Relaxed structures: P2/c GdTaO4(001) on P-4m2 AlInP2(112) [zincblende (110)]

3 cells of GdTaO4(001) on 2 of AlInP2(112), with [010] along [1-10]; the film is strained by +4.0% and +3.6% in the plane and −2.3% along its normal. The learned potential PET-MAD placed the film on the substrate, for up to three pairs of terminations. DFT then relaxed up to 6 Å on each side of the interface, with the rest of the substrate held and the rest of the film rigid, and the same atoms of each slab alone.

The interface (18 Al, 21 Gd, 18 In, 84 O, 36 P and 21 Ta atoms), relaxed in r2SCAN+rVV10:
198
Lattice="5.6563 0 0 0 16.0433 0 0 0 50.4" pbc="T T F"
P 4.181 5.844 7.331
P 4.181 13.866 7.331
P 3.98 2.04 7.493
P 3.98 10.062 7.493
In 5.264 7.989 8.01
In 5.264 16.011 8.01
Al 5.234 3.911 8.056
Al 5.234 11.933 8.056
P 1.394 3.85 9.532
In 2.826 5.938 9.507
P 1.394 11.872 9.532
In 2.826 13.959 9.507
Al 2.815 1.945 9.554
Al 2.815 9.967 9.554
P 1.422 0.022 9.725
P 1.422 8.043 9.725
P 4.225 1.855 11.507
P 4.225 9.877 11.507
In 5.631 3.963 11.65
Al 5.641 7.956 11.641
In 5.631 11.985 11.65
Al 5.641 15.978 11.641
P 4.2 6.053 11.677
P 4.2 14.075 11.677
P 1.414 7.875 13.532
P 1.414 15.897 13.532
In 2.828 1.949 13.622
Al 2.828 5.96 13.622
In 2.828 9.971 13.622
Al 2.828 13.982 13.622
P 1.414 4.045 13.712
P 1.414 12.067 13.712
P 4.242 5.881 15.537
P 4.242 13.903 15.537
Al 0 3.966 15.627
In 0 7.977 15.627
Al 0 11.988 15.627
In 0 15.998 15.627
P 4.242 2.051 15.717
P 4.242 10.073 15.717
P 1.414 3.887 17.542
P 1.414 11.908 17.542
Al 2.828 1.972 17.632
In 2.828 5.983 17.632
Al 2.828 9.993 17.632
In 2.828 14.004 17.632
P 1.414 0.057 17.722
P 1.414 8.079 17.722
P 4.208 1.889 19.591
Al 5.623 8.005 19.569
P 4.199 9.914 19.58
In 5.649 11.987 19.648
Al 5.639 16.032 19.628
In 0.026 3.944 19.654
P 4.282 6.065 19.7
P 4.226 14.083 19.75
P 1.462 7.891 21.413
P 1.462 15.963 21.501
Al 2.898 6.008 21.628
Al 2.726 13.973 21.634
P 1.514 4.122 21.705
In 2.785 10.01 21.71
In 2.904 2.019 21.812
P 1.3 12.06 21.831
In 5.385 7.889 23.141
In 5.443 15.9 23.342
Al 0.004 4.204 23.497
Al 5.294 11.998 23.595
P 3.919 13.932 23.613
P 4.538 2.171 23.743
P 4.039 5.895 23.69
P 4.139 9.924 23.884
O 0.557 4.529 25.185
O 0.184 12.008 25.294
O 0.415 15.478 25.366
O 2.372 1.653 25.808
O 2.153 7 25.789
O 2.829 12.216 26.02
Gd 4.141 2.979 26.493
Ta 1.229 5.621 26.535
Gd 3.912 8.355 26.464
Gd 4.444 13.766 26.479
Ta 1.405 0.358 26.616
Ta 1.394 11.325 26.587
O 2.237 9.649 27.092
O 2.519 4.439 27.239
O 2.67 15.116 27.214
O 0.188 7.035 27.606
O 0.332 1.727 27.663
O 5.291 10.063 27.652
O 5.439 4.592 27.823
O 5.596 15.294 27.936
O 0.684 12.424 27.954
O 3.39 1.793 28.304
O 3.287 7.15 28.32
O 3.635 12.661 28.394
Ta 4.619 5.983 29.027
Gd 1.469 8.6 29.016
Ta 4.709 0.633 29.052
Gd 1.562 3.295 29.067
Ta 4.685 11.282 29.081
Gd 1.733 14.084 29.102
O 3.45 4.724 29.808
O 3.426 10.079 29.775
O 3.49 15.487 29.851
O 5.362 1.975 30.335
O 0.482 4.952 30.335
O 5.329 7.312 30.309
O 0.491 10.234 30.325
O 0.498 15.64 30.378
O 5.322 12.568 30.488
O 2.331 2.194 30.905
O 2.331 7.542 30.905
O 2.331 12.889 30.905
Ta 1.177 0.895 31.654
Gd 4.234 3.635 31.656
Ta 1.177 6.243 31.654
Gd 4.234 8.982 31.656
Ta 1.177 11.591 31.654
Gd 4.234 14.33 31.656
O 2.419 5.051 32.408
O 2.419 10.399 32.408
O 2.419 15.746 32.408
O 5.393 5.256 32.907
O 5.393 10.604 32.907
O 5.393 15.952 32.907
O 0.455 2.285 32.967
O 0.455 7.633 32.967
O 0.455 12.981 32.967
O 3.43 2.488 33.471
O 3.43 7.835 33.471
O 3.43 13.183 33.471
Ta 4.676 1.297 34.223
Gd 1.612 3.902 34.224
Ta 4.676 6.645 34.223
Gd 1.612 9.25 34.224
Ta 4.676 11.993 34.223
Gd 1.612 14.598 34.224
O 3.522 0.001 34.976
O 3.522 5.349 34.976
O 3.522 10.697 34.976
O 0.547 0.238 35.48
O 0.547 5.586 35.48
O 0.547 10.934 35.48
O 5.311 2.6 35.56
O 5.311 7.948 35.56
O 5.311 13.295 35.56
O 2.331 2.838 36.071
O 2.331 8.185 36.071
O 2.331 13.533 36.071
Ta 1.177 1.539 36.82
Gd 4.234 4.279 36.823
Ta 1.177 6.887 36.82
Gd 4.234 9.626 36.823
Ta 1.177 12.234 36.82
Gd 4.234 14.974 36.823
O 2.419 0.347 37.575
O 2.419 5.695 37.575
O 2.419 11.042 37.575
O 5.408 0.544 38.102
O 0.471 2.924 38.089
O 5.408 5.891 38.102
O 0.471 8.271 38.089
O 5.408 11.239 38.102
O 0.471 13.619 38.089
O 3.446 3.13 38.614
O 3.446 8.477 38.614
O 3.446 13.825 38.614
Ta 4.697 1.962 39.375
Gd 1.579 4.546 39.404
Ta 4.697 7.31 39.375
Gd 1.579 9.894 39.404
Ta 4.697 12.658 39.375
Gd 1.579 15.242 39.404
O 3.454 0.693 40.106
O 3.454 6.041 40.106
O 3.454 11.389 40.106
O 5.458 3.313 40.531
O 5.458 8.661 40.531
O 5.458 14.009 40.531
O 0.421 0.771 40.806
O 0.421 6.119 40.806
O 0.421 11.467 40.806
O 2.511 3.547 41.251
O 2.511 8.895 41.251
O 2.511 14.243 41.251
Gd 4.207 4.864 41.805
Gd 4.207 10.212 41.805
Gd 4.207 15.56 41.805
Ta 1.449 2.067 41.935
Ta 1.449 7.415 41.935
Ta 1.449 12.763 41.935
O 2.691 0.934 42.723
O 2.691 6.281 42.723
O 2.691 11.629 42.723
O 0.308 2.73 43.131
O 0.308 8.078 43.131
O 0.308 13.426 43.131

The strained slab of P2/c GdTaO4(001) alone (21 Gd, 84 O and 21 Ta atoms), relaxed in r2SCAN+rVV10:
126
Lattice="5.6563 0 0 0 16.0433 0 0 0 32" pbc="T T F"
O 0.058 4.733 7.124
O 0.3 15.527 7.08
O 5.587 11.779 7.332
O 2.599 1.527 7.416
O 2.381 6.757 7.471
O 2.663 12.408 7.553
Gd 4.468 13.682 8.144
Ta 1.436 0.316 8.218
Gd 4.197 2.987 8.265
Ta 1.199 5.559 8.265
Ta 1.408 11.349 8.319
Gd 3.957 8.217 8.392
O 2.288 9.609 8.714
O 2.45 4.249 8.907
O 2.657 15.047 8.875
O 0.414 1.668 9.331
O 0.233 6.964 9.349
O 5.35 9.869 9.552
O 5.461 4.49 9.715
O 5.628 15.207 9.671
O 0.838 12.257 9.875
O 3.736 12.578 10.015
O 3.486 1.786 10.053
O 3.328 7.105 10.116
Ta 4.778 0.568 10.765
Gd 1.581 3.221 10.808
Ta 4.676 5.898 10.839
Gd 1.483 8.63 10.772
Ta 4.726 11.225 10.846
Gd 1.787 14.078 10.803
O 3.41 10.056 11.524
O 3.428 4.71 11.575
O 3.538 15.453 11.573
O 5.414 1.932 12.061
O 0.47 4.902 12.13
O 5.372 7.276 12.074
O 0.495 10.181 12.129
O 0.541 15.605 12.121
O 5.283 12.499 12.279
O 2.35 2.171 12.661
O 2.35 7.519 12.661
O 2.35 12.867 12.661
Ta 1.197 0.873 13.41
Gd 4.254 3.612 13.412
Ta 1.197 6.22 13.41
Gd 4.254 8.96 13.412
Ta 1.197 11.568 13.41
Gd 4.254 14.308 13.412
O 2.439 5.028 14.164
O 2.439 10.376 14.164
O 2.439 15.724 14.164
O 0.475 2.263 14.723
O 5.413 5.234 14.663
O 0.475 7.611 14.723
O 5.413 10.582 14.663
O 0.475 12.959 14.723
O 5.413 15.929 14.663
O 3.45 2.465 15.227
O 3.45 7.813 15.227
O 3.45 13.161 15.227
Ta 4.696 1.275 15.979
Gd 1.632 3.88 15.98
Ta 4.696 6.623 15.979
Gd 1.632 9.227 15.98
Ta 4.696 11.97 15.979
Gd 1.632 14.575 15.98
O 3.542 5.326 16.732
O 3.542 10.674 16.732
O 3.542 16.022 16.732
O 0.567 0.216 17.236
O 0.567 5.564 17.236
O 0.567 10.912 17.236
O 5.33 2.577 17.316
O 5.33 7.925 17.316
O 5.33 13.273 17.316
O 2.35 2.815 17.827
O 2.35 8.163 17.827
O 2.35 13.511 17.827
Ta 1.197 1.516 18.576
Gd 4.254 4.256 18.579
Ta 1.197 6.864 18.576
Gd 4.254 9.604 18.579
Ta 1.197 12.212 18.576
Gd 4.254 14.952 18.579
O 2.439 0.324 19.331
O 2.439 5.672 19.331
O 2.439 11.02 19.331
O 0.49 2.901 19.845
O 0.49 8.249 19.845
O 0.49 13.597 19.845
O 5.427 0.521 19.858
O 5.427 5.869 19.858
O 5.427 11.217 19.858
O 3.466 3.107 20.37
O 3.466 8.455 20.37
O 3.466 13.803 20.37
Ta 4.717 1.94 21.131
Ta 4.717 7.287 21.131
Ta 4.717 12.635 21.131
Gd 1.599 4.524 21.16
Gd 1.599 9.872 21.16
Gd 1.599 15.219 21.16
O 3.474 0.671 21.862
O 3.474 6.019 21.862
O 3.474 11.366 21.862
O 5.478 3.291 22.287
O 5.478 8.639 22.287
O 5.478 13.986 22.287
O 0.441 0.749 22.562
O 0.441 6.097 22.562
O 0.441 11.445 22.562
O 2.531 3.525 23.007
O 2.531 8.873 23.007
O 2.531 14.221 23.007
Gd 4.227 4.842 23.561
Gd 4.227 10.19 23.561
Gd 4.227 15.537 23.561
Ta 1.469 2.045 23.691
Ta 1.469 7.393 23.691
Ta 1.469 12.741 23.691
O 2.71 0.911 24.479
O 2.71 6.259 24.479
O 2.71 11.607 24.479
O 0.327 2.708 24.887
O 0.327 8.056 24.887
O 0.327 13.404 24.887
